Relaxed structures from a DFT study of CH3C(O)2CHC(CH3)O adsorbed on Co(0001)

They can include metastable forms and reference structures, such as a clean host or a free molecule. Learned potentials proposed many of the starting structures, and made any amorphous part.

A slab (C5Co64H7O3, net moment 104.9 μB), relaxed in rev-vdW-DF2 with the first 32 atoms held:
79
Lattice="9.913 0 0 -4.9565 8.5849 0 0 0 25" pbc="T T F"
Co 0 1.431 6
Co 2.478 1.431 6
Co 4.957 1.431 6
Co 7.435 1.431 6
Co -1.239 3.577 6
Co 1.239 3.577 6
Co 3.717 3.577 6
Co 6.196 3.577 6
Co -2.478 5.723 6
Co 0 5.723 6
Co 2.478 5.723 6
Co 4.957 5.723 6
Co -3.717 7.87 6
Co -1.239 7.87 6
Co 1.239 7.87 6
Co 3.717 7.87 6
Co 1.239 0.715 8.001
Co 3.717 0.715 8.001
Co 6.196 0.715 8.001
Co 8.674 0.715 8.001
Co 0 2.862 8.001
Co 2.478 2.862 8.001
Co 4.957 2.862 8.001
Co 7.435 2.862 8.001
Co -1.239 5.008 8.001
Co 1.239 5.008 8.001
Co 3.717 5.008 8.001
Co 6.196 5.008 8.001
Co -2.478 7.154 8.001
Co 0 7.154 8.001
Co 2.478 7.154 8.001
Co 4.957 7.154 8.001
Co -0.003 1.424 10.016
Co 2.499 1.438 10.031
Co 4.979 1.419 10.033
Co -1.234 3.573 10.017
Co 1.253 3.576 10.019
Co 3.73 3.577 10.026
Co 6.201 3.58 10.039
Co 0.005 5.726 10.014
Co 4.959 5.698 10.029
Co -3.684 7.882 10.004
Co -1.242 7.866 10.043
Co 3.681 7.876 10.031
Co 7.443 1.419 10.069
Co -2.483 5.727 10.069
Co 2.49 5.732 10.069
Co 1.252 7.865 10.085
Co 5.003 7.217 11.827
Co 0.005 2.881 11.946
Co 3.733 0.717 11.969
Co 1.279 0.771 11.961
Co 4.966 2.849 11.959
Co 2.492 2.875 11.961
Co 7.438 2.887 11.956
Co -1.227 4.99 11.958
Co 1.189 4.987 11.953
Co 3.694 4.973 12.032
Co -0.053 7.121 11.958
Co 6.195 0.706 12.068
Co 8.776 0.748 12.053
Co 6.197 4.992 12.068
Co -2.486 7.165 12.075
Co 2.404 7.075 12.208
O 5.985 6.425 13.464
O 3.646 6.157 13.577
O 2.153 8.504 13.674
C 4.579 8.402 13.842
C 8.28 0.522 14.013
C 4.737 6.874 14.114
H 0.466 0.359 14.298
H 7.344 2.368 14.622
C 8.154 1.695 14.945
H -0.821 2.263 14.999
C 4.858 6.573 15.601
H 4.993 5.49 15.728
H 7.905 1.325 15.957
H 5.722 7.099 16.029
H 3.94 6.887 16.117

A slab (C5Co64H7O3, net moment 105.6 μB), relaxed in rev-vdW-DF2 with the first 32 atoms held:
79
Lattice="9.913 0 0 -4.9565 8.5849 0 0 0 25" pbc="T T F"
Co 0 1.431 6
Co 2.478 1.431 6
Co 4.957 1.431 6
Co 7.435 1.431 6
Co -1.239 3.577 6
Co 1.239 3.577 6
Co 3.717 3.577 6
Co 6.196 3.577 6
Co -2.478 5.723 6
Co 0 5.723 6
Co 2.478 5.723 6
Co 4.957 5.723 6
Co -3.717 7.87 6
Co -1.239 7.87 6
Co 1.239 7.87 6
Co 3.717 7.87 6
Co 1.239 0.715 8.001
Co 3.717 0.715 8.001
Co 6.196 0.715 8.001
Co 8.674 0.715 8.001
Co 0 2.862 8.001
Co 2.478 2.862 8.001
Co 4.957 2.862 8.001
Co 7.435 2.862 8.001
Co -1.239 5.008 8.001
Co 1.239 5.008 8.001
Co 3.717 5.008 8.001
Co 6.196 5.008 8.001
Co -2.478 7.154 8.001
Co 0 7.154 8.001
Co 2.478 7.154 8.001
Co 4.957 7.154 8.001
Co 0.014 1.433 10.047
Co 7.439 1.428 10.022
Co -1.225 3.574 10.027
Co 6.201 3.572 10.026
Co -2.467 5.723 10.02
Co 0.017 5.716 10.048
Co 4.96 5.718 10.026
Co -3.706 7.873 10.024
Co -1.231 7.877 10.047
Co 1.246 7.866 10.027
Co 3.723 7.864 10.021
Co 2.485 1.429 10.07
Co 4.951 1.427 10.062
Co 1.246 3.573 10.069
Co 3.726 3.573 10.055
Co 2.477 5.708 10.062
Co 6.237 5.026 11.946
Co 1.198 0.661 12.017
Co 6.206 0.708 11.973
Co 8.656 0.7 11.956
Co -0.063 2.846 12.02
Co 5.054 2.844 12.014
Co 7.45 2.849 11.954
Co -1.253 5.023 11.96
Co 3.753 5.093 12.012
Co -2.468 7.127 11.959
Co 0.017 7.16 11.971
Co 2.482 7.159 11.971
Co 4.958 7.165 11.952
Co 3.74 0.68 12.062
Co 2.501 2.873 12.059
Co 1.221 5.038 12.058
O 3.911 3.683 13.39
O 2.227 1.364 13.515
O 1.067 3.364 13.518
C 1.641 2.359 14.407
H -0.214 1.282 14.573
C 3.781 3.609 14.748
C 0.545 1.721 15.237
H 5.851 3.801 15.238
H 4.949 5.328 15.241
C 2.708 2.981 15.261
C 4.885 4.26 15.509
H 0.972 0.93 15.87
H 0.071 2.482 15.873
H 2.596 2.917 16.343
H 4.73 4.166 16.59

A slab (C5Co64H7O3, net moment 105.2 μB), relaxed in rev-vdW-DF2 with the first 32 atoms held:
79
Lattice="9.913 0 0 -4.9565 8.5849 0 0 0 25" pbc="T T F"
Co 0 1.431 6
Co 2.478 1.431 6
Co 4.957 1.431 6
Co 7.435 1.431 6
Co -1.239 3.577 6
Co 1.239 3.577 6
Co 3.717 3.577 6
Co 6.196 3.577 6
Co -2.478 5.723 6
Co 0 5.723 6
Co 2.478 5.723 6
Co 4.957 5.723 6
Co -3.717 7.87 6
Co -1.239 7.87 6
Co 1.239 7.87 6
Co 3.717 7.87 6
Co 1.239 0.715 8.001
Co 3.717 0.715 8.001
Co 6.196 0.715 8.001
Co 8.674 0.715 8.001
Co 0 2.862 8.001
Co 2.478 2.862 8.001
Co 4.957 2.862 8.001
Co 7.435 2.862 8.001
Co -1.239 5.008 8.001
Co 1.239 5.008 8.001
Co 3.717 5.008 8.001
Co 6.196 5.008 8.001
Co -2.478 7.154 8.001
Co 0 7.154 8.001
Co 2.478 7.154 8.001
Co 4.957 7.154 8.001
Co 0.026 1.435 10.021
Co 2.471 1.415 10.046
Co 4.962 1.413 10.033
Co 7.416 1.443 9.986
Co 1.229 3.563 10.046
Co 3.713 3.569 10.014
Co 6.195 3.582 10.022
Co -2.473 5.72 10.023
Co 4.959 5.722 10.032
Co 3.718 7.833 10.035
Co -1.219 7.859 10.044
Co -1.225 3.575 10.053
Co 0.009 5.74 10.05
Co 2.477 5.732 10.056
Co -3.717 7.869 10.058
Co 1.258 7.875 10.118
Co 8.614 0.74 11.834
Co 4.938 2.874 11.947
Co 3.7 0.72 11.956
Co 2.499 2.861 11.963
Co 7.401 2.904 11.966
Co 1.23 4.945 11.955
Co -1.236 5.012 11.969
Co 3.721 4.956 11.952
Co 6.207 5.01 11.959
Co -2.453 7.142 11.959
Co 5.01 7.106 12.027
Co 1.263 0.683 12.067
Co 6.196 0.828 12.079
Co -0.029 2.861 12.075
Co -0.001 7.142 12.079
Co 2.494 7.06 12.172
O -0.105 1.255 13.441
O 3.926 7.679 13.531
O 1.169 7.498 13.676
C 7.398 0.993 13.861
C 6.171 0.231 14.019
C 8.81 0.387 14.102
H 7.335 1.986 14.331
H 4.11 0.296 14.654
C 5.093 0.68 14.968
H 5.047 1.776 15.03
C 9.166 0.314 15.578
H -4.691 8.483 15.674
H 5.311 0.277 15.975
H 9.141 1.315 16.028
H 3.498 8.241 16.096

A slab (C5Co64H7O3, net moment 105.6 μB), relaxed in rev-vdW-DF2 with the first 32 atoms held:
79
Lattice="9.913 0 0 -4.9565 8.5849 0 0 0 25" pbc="T T F"
Co 0 1.431 6
Co 2.478 1.431 6
Co 4.957 1.431 6
Co 7.435 1.431 6
Co -1.239 3.577 6
Co 1.239 3.577 6
Co 3.717 3.577 6
Co 6.196 3.577 6
Co -2.478 5.723 6
Co 0 5.723 6
Co 2.478 5.723 6
Co 4.957 5.723 6
Co -3.717 7.87 6
Co -1.239 7.87 6
Co 1.239 7.87 6
Co 3.717 7.87 6
Co 1.239 0.715 8.001
Co 3.717 0.715 8.001
Co 6.196 0.715 8.001
Co 8.674 0.715 8.001
Co 0 2.862 8.001
Co 2.478 2.862 8.001
Co 4.957 2.862 8.001
Co 7.435 2.862 8.001
Co -1.239 5.008 8.001
Co 1.239 5.008 8.001
Co 3.717 5.008 8.001
Co 6.196 5.008 8.001
Co -2.478 7.154 8.001
Co 0 7.154 8.001
Co 2.478 7.154 8.001
Co 4.957 7.154 8.001
Co 0.006 1.433 10.043
Co 2.481 1.425 10.027
Co 4.968 1.441 10.044
Co 7.443 1.43 10.027
Co -1.226 3.574 10.045
Co 1.237 3.566 10.042
Co 2.487 5.721 10.022
Co 4.966 5.718 10.027
Co -3.709 7.863 10.019
Co -1.227 7.863 10.049
Co 1.236 7.858 10.032
Co 3.723 7.864 10.021
Co 3.734 3.568 10.051
Co 6.203 3.58 10.054
Co -2.474 5.713 10.076
Co 0.005 5.723 10.054
Co 1.246 0.711 11.963
Co 3.721 0.749 11.957
Co 6.198 0.68 11.954
Co 8.679 0.669 11.952
Co 7.421 2.802 12.001
Co 2.484 2.851 11.973
Co -1.186 5.032 12.046
Co 1.303 4.997 11.956
Co 3.698 5.013 11.961
Co 6.148 5.047 12.027
Co 2.483 7.146 11.968
Co 4.958 7.149 11.957
Co -2.502 7.192 12.008
Co 0.032 2.824 12.05
Co 4.955 2.842 12.058
Co 0.021 7.164 12.051
O -1.292 3.594 13.448
O 6.343 3.799 13.525
O -1.36 6.442 13.466
C 7.532 3.769 14.381
H 7.329 1.642 14.67
C -1.738 6.221 14.758
C -2.222 5.032 15.177
H -2.155 8.265 15.225
C 7.44 2.549 15.283
C -1.568 7.423 15.63
H -0.512 7.737 15.632
H 8.353 2.465 15.89
H 6.569 2.645 15.946
H -2.523 4.967 16.223
H -1.887 7.221 16.659

A slab (C5Co64H7O3, net moment 104.8 μB), relaxed in rev-vdW-DF2 with the first 32 atoms held:
79
Lattice="9.913 0 0 -4.9565 8.5849 0 0 0 25" pbc="T T F"
Co 0 1.431 6
Co 2.478 1.431 6
Co 4.957 1.431 6
Co 7.435 1.431 6
Co -1.239 3.577 6
Co 1.239 3.577 6
Co 3.717 3.577 6
Co 6.196 3.577 6
Co -2.478 5.723 6
Co 0 5.723 6
Co 2.478 5.723 6
Co 4.957 5.723 6
Co -3.717 7.87 6
Co -1.239 7.87 6
Co 1.239 7.87 6
Co 3.717 7.87 6
Co 1.239 0.715 8.001
Co 3.717 0.715 8.001
Co 6.196 0.715 8.001
Co 8.674 0.715 8.001
Co 0 2.862 8.001
Co 2.478 2.862 8.001
Co 4.957 2.862 8.001
Co 7.435 2.862 8.001
Co -1.239 5.008 8.001
Co 1.239 5.008 8.001
Co 3.717 5.008 8.001
Co 6.196 5.008 8.001
Co -2.478 7.154 8.001
Co 0 7.154 8.001
Co 2.478 7.154 8.001
Co 4.957 7.154 8.001
Co -0.001 1.424 10.024
Co 2.48 1.427 10.019
Co 4.967 1.435 10.031
Co 1.24 3.57 10.021
Co -2.457 5.726 10.032
Co 0.005 5.714 10.045
Co 2.494 5.709 10.042
Co 4.944 5.712 10.022
Co -3.708 7.86 10.023
Co -1.232 7.863 10.039
Co 1.243 7.856 10.035
Co 3.717 7.868 10.03
Co 7.44 1.438 10.05
Co -1.253 3.584 10.055
Co 3.73 3.576 10.072
Co 6.194 3.564 10.067
Co 3.702 0.715 11.932
Co 6.215 5.085 11.914
Co 1.233 0.719 11.963
Co 6.202 0.666 11.956
Co 8.688 0.704 11.967
Co 2.44 2.834 11.961
Co -0.015 2.854 11.954
Co 1.26 4.979 11.952
Co 0.04 7.139 11.988
Co 2.504 7.13 11.971
Co -2.47 7.215 12.022
Co 4.955 7.172 11.952
Co 4.923 2.761 12.129
Co 7.442 2.837 12.064
Co -1.229 4.997 12.072
Co 3.748 5.018 12.077
O 6.244 2.75 13.646
O 4.302 3.958 13.636
O -1.524 6.362 13.619
C 6.375 5.145 13.926
C -2.083 5.21 14.036
C 5.606 3.882 14.27
H 5.887 6.061 14.302
H -0.2 4.47 14.782
H -1.581 3.355 15.026
C -1.271 4.407 15.018
C 5.376 3.596 15.743
H 4.778 2.679 15.839
H -1.431 4.831 16.027
H 4.826 4.432 16.199
H 6.329 3.46 16.271
